Relaxed structures: C2/m MgV2O6(001) on P42/mnm TiO2(101)

3 cells of MgV2O6(001) on 2 of TiO2(101), with [1-30] along [1-1-1]; the film is strained by +4.9% and −0.7% in the plane and −2.3% along its normal. The learned potential PET-MAD placed the film on the substrate, for up to three pairs of terminations. DFT then relaxed up to 6 Å on each side of the interface, with the rest of the substrate held and the rest of the film rigid, and the same atoms of each slab alone.

The interface (9 Mg, 118 O, 32 Ti and 18 V atoms), relaxed in r2SCAN+rVV10:
177
Lattice="4.5875 5.4581 0 -4.5875 5.4581 0 0 0 51.2" pbc="T T F"
O 0.961 1.795 6.751
O -3.257 4.523 6.752
O 1.33 4.523 6.752
O 0.961 7.253 6.751
Ti 0.228 0.342 7.556
Ti -2.522 3.07 7.556
Ti 2.066 3.07 7.556
Ti 0.228 5.8 7.556
O -0.904 4.165 8.197
O -1.391 6.893 8.196
O 3.197 6.893 8.196
O -0.904 9.623 8.197
O 1.37 2.943 9.229
O -3.664 5.671 9.229
O 0.923 5.671 9.229
O 1.37 8.401 9.229
Ti -0.107 4.089 9.907
Ti -2.187 6.819 9.909
Ti 2.401 6.819 9.909
Ti -0.107 9.547 9.907
O -0.913 2.569 10.698
O -1.381 5.298 10.698
O 3.206 5.298 10.698
O -0.913 8.027 10.698
O 0.891 4.076 11.668
O -3.183 6.805 11.666
O 1.404 6.805 11.666
O 0.891 9.534 11.668
Ti 0 2.554 12.434
Ti -2.294 5.283 12.434
Ti 2.294 5.283 12.434
Ti 0 8.012 12.434
O -1.396 3.727 13.191
O -0.898 6.456 13.191
O 3.689 6.456 13.191
O -1.396 9.185 13.191
O 0.898 2.507 14.164
O -3.192 5.237 14.164
O 1.396 5.237 14.164
O 0.898 7.966 14.164
Ti 0 0.952 14.92
Ti -2.294 3.681 14.92
Ti 2.294 3.681 14.92
Ti 0 6.41 14.92
O -1.396 2.125 15.676
O -0.898 4.854 15.676
O 3.689 4.854 15.676
O -1.396 7.583 15.676
O 1.396 3.634 16.649
O -3.689 6.363 16.649
O 0.898 6.363 16.649
O 1.396 9.092 16.649
Ti 0 4.807 17.406
Ti -2.294 7.536 17.406
Ti 2.294 7.536 17.406
Ti 0 10.265 17.406
O -0.898 3.251 18.162
O -1.396 5.98 18.162
O 3.192 5.98 18.162
O -0.898 8.71 18.162
O 1.396 2.032 19.135
O -3.689 4.761 19.135
O 0.898 4.761 19.135
O 1.396 7.49 19.135
Ti 0 3.205 19.891
Ti -2.294 5.934 19.891
Ti 2.294 5.934 19.891
Ti 0 8.663 19.891
O -0.899 1.656 20.635
O -1.392 4.406 20.647
O 3.183 4.368 20.647
O -0.882 7.118 20.658
O 0.9 3.171 21.618
O -3.182 5.904 21.615
O 1.391 5.89 21.635
O 0.906 8.626 21.626
Ti 0.058 1.618 22.408
Ti 2.298 4.32 22.362
Ti -2.358 4.363 22.411
Ti 0.008 7.099 22.362
O -1.375 2.808 23.12
O 3.668 5.51 23.067
O -1.403 8.207 23.093
O -0.869 5.511 23.152
O 0.936 1.588 24.058
O 1.383 4.266 24.136
O -3.184 4.359 24.083
O 0.853 7.058 24.177
Ti 0.052 5.372 24.739
Ti -2.18 2.61 24.794
Ti 4.401 5.333 24.848
Ti -2.198 8.019 24.901
O -0.958 9.31 25.446
O 3.22 6.683 25.495
O -0.999 4.061 25.661
O -1.405 6.468 25.761
O -3.801 5.631 26.524
O 1.485 2.828 26.58
O 1.546 8.607 26.584
V -2.248 5.072 26.694
O 1.07 5.665 26.814
V 1.187 7.281 27.62
V 1.384 4.085 27.68
O -0.288 7.56 28.24
O -2.044 5.083 28.331
O 0.11 3.718 28.606
O 2.674 4.239 28.81
O 2.305 7.336 28.914
Mg -1.476 3.653 29.689
Mg 3.342 5.831 29.852
Mg -1.159 8.067 29.877
O -0.157 6.016 30.515
O -0.028 9.633 30.521
O -0.207 2.095 30.553
O -2.228 4.025 31.542
O 2.308 5.845 31.541
O -2.3 7.75 31.469
V 0.67 2.272 31.949
V 0.66 5.908 31.916
V 0.743 9.557 32.008
O 0.447 4.082 32.409
O -4.141 5.902 32.409
O 0.447 7.721 32.409
O -0.907 2.237 33.246
O -0.907 5.876 33.246
O -0.907 9.514 33.246
V -1.171 4.051 33.686
V 3.417 5.871 33.686
V -1.171 7.69 33.686
O 1.782 2.326 34.086
O -2.806 4.145 34.086
O 1.782 5.965 34.086
O -0.4 4.007 35.162
O 4.188 5.826 35.162
O -0.4 7.645 35.162
Mg 0.747 2.251 35.8
Mg 0.747 5.89 35.8
Mg 0.747 9.529 35.8
O 1.883 4.135 36.434
O -2.704 5.954 36.434
O 1.883 7.773 36.434
O -0.296 2.175 37.508
O -0.296 5.814 37.508
O -0.296 9.453 37.508
V 2.658 4.09 37.909
V -1.929 5.91 37.909
V 2.658 7.729 37.909
O -2.193 4.082 38.348
O 2.395 5.902 38.348
O -2.193 7.721 38.348
O 1.041 4.056 39.185
O -3.546 5.876 39.185
O 1.041 7.695 39.185
V 0.79 2.233 39.635
V 0.79 5.872 39.635
V 0.79 9.51 39.635
O -0.848 2.254 40.035
O -0.848 5.893 40.035
O -0.848 9.531 40.035
O 1.588 2.234 41.086
O -3 4.054 41.086
O 1.588 5.873 41.086
Mg -1.852 2.249 41.767
Mg 2.735 4.069 41.767
Mg -1.852 5.888 41.767
O -0.824 4.071 42.499
O 3.763 5.89 42.499
O -0.824 7.709 42.499
O 1.629 4.067 43.426
O -2.958 5.887 43.426
O 1.629 7.706 43.426
V 0.076 0.436 43.901
V 0.076 4.075 43.901
V 0.076 7.714 43.901
O -0.132 2.238 44.46
O -0.132 5.877 44.46
O -0.132 9.516 44.46

The strained slab of C2/m MgV2O6(001) alone (9 Mg, 54 O and 18 V atoms), relaxed in r2SCAN+rVV10:
81
Lattice="4.5875 5.4581 0 -4.5875 5.4581 0 0 0 30.72" pbc="T T F"
O 1.618 2.326 6.708
O -2.97 4.145 6.708
O 1.618 5.965 6.707
V 1.395 4.042 7.272
V -3.192 5.861 7.272
V 1.395 7.681 7.272
O -0.166 0.445 7.732
O -0.165 4.084 7.732
O -0.165 7.723 7.732
O 2.288 4.081 8.677
O -2.299 5.9 8.677
O 2.288 7.72 8.677
Mg -1.26 4.102 9.401
Mg 3.327 5.922 9.401
Mg -1.26 7.741 9.402
O -0.119 2.289 10.081
O -0.118 5.928 10.081
O -0.119 9.567 10.081
O -2.264 4.087 11.128
O 2.324 5.906 11.129
O -2.264 7.726 11.128
V 0.687 2.289 11.53
V 0.687 5.928 11.53
V 0.687 9.566 11.53
O 0.434 4.104 11.977
O -4.153 5.924 11.977
O 0.434 7.743 11.977
O -0.919 2.259 12.814
O -0.919 5.898 12.814
O -0.919 9.536 12.814
V -1.183 4.073 13.254
V 3.405 5.893 13.254
V -1.183 7.712 13.254
O 1.769 2.348 13.654
O -2.818 4.167 13.654
O 1.769 5.987 13.654
O -0.412 4.028 14.73
O 4.175 5.848 14.73
O -0.412 7.667 14.73
Mg 0.735 2.273 15.368
Mg 0.735 5.912 15.368
Mg 0.735 9.551 15.368
O 1.871 4.156 16.002
O -2.717 5.976 16.002
O 1.87 7.795 16.002
O -0.309 2.197 17.076
O -0.309 5.836 17.076
O -0.309 9.474 17.076
V 2.646 4.112 17.477
V -1.942 5.931 17.477
V 2.646 7.751 17.477
O -2.205 4.104 17.916
O 2.382 5.924 17.916
O -2.205 7.743 17.916
O 1.029 4.078 18.753
O -3.559 5.898 18.753
O 1.029 7.717 18.753
V 0.778 2.255 19.203
V 0.778 5.893 19.203
V 0.778 9.532 19.203
O -0.86 2.276 19.603
O -0.86 5.914 19.603
O -0.86 9.553 19.603
O 1.575 2.256 20.654
O -3.012 4.076 20.654
O 1.575 5.895 20.654
Mg -1.865 2.271 21.335
Mg 2.723 4.09 21.335
Mg -1.865 5.91 21.335
O -0.837 4.092 22.067
O 3.751 5.912 22.067
O -0.837 7.731 22.067
O 1.617 4.089 22.994
O -2.97 5.909 22.994
O 1.617 7.728 22.994
V 0.063 0.458 23.469
V 0.063 4.097 23.469
V 0.063 7.735 23.469
O -0.144 2.26 24.028
O -0.144 5.899 24.028
O -0.144 9.537 24.028
